Relaxed structures: Fm-3m CaSe(100) on I-42d MgGeAs2(001)

2 cells of CaSe(100) on 1 of MgGeAs2(001), with [010] along [100]; the film is strained by +0.4% and +0.4% in the plane and +0.1% along its normal. The learned potential PET-MAD placed the film on the substrate, for up to three pairs of terminations. DFT then relaxed up to 6 Å on each side of the interface, with the rest of the substrate held and the rest of the film rigid, and the same atoms of each slab alone.

The interface (16 As, 14 Ca, 8 Ge, 8 Mg and 14 Se atoms), relaxed in r2SCAN+rVV10:
60
Lattice="5.9442 0 0 0 5.9442 0 0 0 56" pbc="T T F"
As 3.683 4.065 7.067
Mg 5.734 3.307 8.411
Ge 3.319 5.505 8.777
As 4.549 1.358 9.851
As 1.437 4.604 9.96
Mg 2.975 2.927 11.289
Ge 0.002 0.025 11.362
As 1.339 1.486 12.717
As 4.605 4.458 12.717
Mg 2.972 0 14.101
Ge 0 2.972 14.101
As 4.458 1.633 15.485
As 1.486 4.311 15.485
Mg 0 0 16.869
Ge 2.972 2.972 16.869
As 1.633 1.486 18.252
As 4.311 4.458 18.252
Ge 2.972 0 19.636
Mg 0 2.972 19.636
As 4.458 1.339 21.02
As 1.486 4.605 21.02
Ge 0 0 22.404
Mg 2.972 2.972 22.404
As 1.411 1.427 23.813
As 4.577 4.471 23.778
Ge 5.929 2.936 25.084
Mg 3.047 5.935 25.343
As 4.425 1.809 26.61
As 1.245 4.399 26.627
Ge 3.661 3.825 27.797
Mg 0.329 0.543 28.059
As 1.541 2.867 28.469
Se 0.573 0.302 30.876
Ca 3.567 0.279 31.151
Ca 0.622 3.311 31.197
Se 3.649 3.25 31.284
Ca 0.618 0.306 34.077
Se 3.591 0.295 34.087
Se 0.648 3.277 34.132
Ca 3.616 3.268 34.125
Se 0.635 0.3 37.056
Ca 3.607 0.3 37.056
Ca 0.635 3.272 37.056
Se 3.607 3.272 37.056
Ca 0.635 0.3 40.018
Se 3.607 0.3 40.018
Se 0.635 3.272 40.018
Ca 3.607 3.272 40.018
Se 0.635 0.3 42.981
Ca 3.607 0.3 42.981
Ca 0.635 3.272 42.981
Se 3.607 3.272 42.981
Se 3.607 0.302 45.915
Se 0.635 3.274 45.915
Ca 0.638 0.302 45.956
Ca 3.61 3.274 45.956
Ca 3.61 0.302 48.805
Ca 0.638 3.275 48.805
Se 0.637 0.303 48.917
Se 3.609 3.276 48.917

The strained slab of Fm-3m CaSe(100) alone (14 Ca and 14 Se atoms), relaxed in r2SCAN+rVV10:
28
Lattice="5.9442 0 0 0 5.9442 0 0 0 32" pbc="T T F"
Se 0.646 0.303 7.101
Se 3.617 3.276 7.101
Ca 3.619 0.303 7.215
Ca 0.645 3.274 7.214
Ca 0.646 0.303 10.06
Se 3.616 0.303 10.103
Se 0.644 3.276 10.101
Ca 3.617 3.274 10.062
Se 0.645 0.304 13.038
Ca 3.617 0.304 13.038
Ca 0.645 3.276 13.038
Se 3.617 3.276 13.038
Ca 0.645 0.304 16
Se 3.617 0.304 16
Se 0.645 3.276 16
Ca 3.617 3.276 16
Se 0.645 0.304 18.963
Ca 3.617 0.304 18.963
Ca 0.645 3.276 18.963
Se 3.617 3.276 18.963
Ca 0.648 0.306 21.939
Se 3.618 0.306 21.897
Se 0.646 3.278 21.897
Ca 3.62 3.278 21.939
Ca 3.62 0.306 24.787
Ca 0.648 3.278 24.787
Se 0.648 0.307 24.899
Se 3.62 3.28 24.899
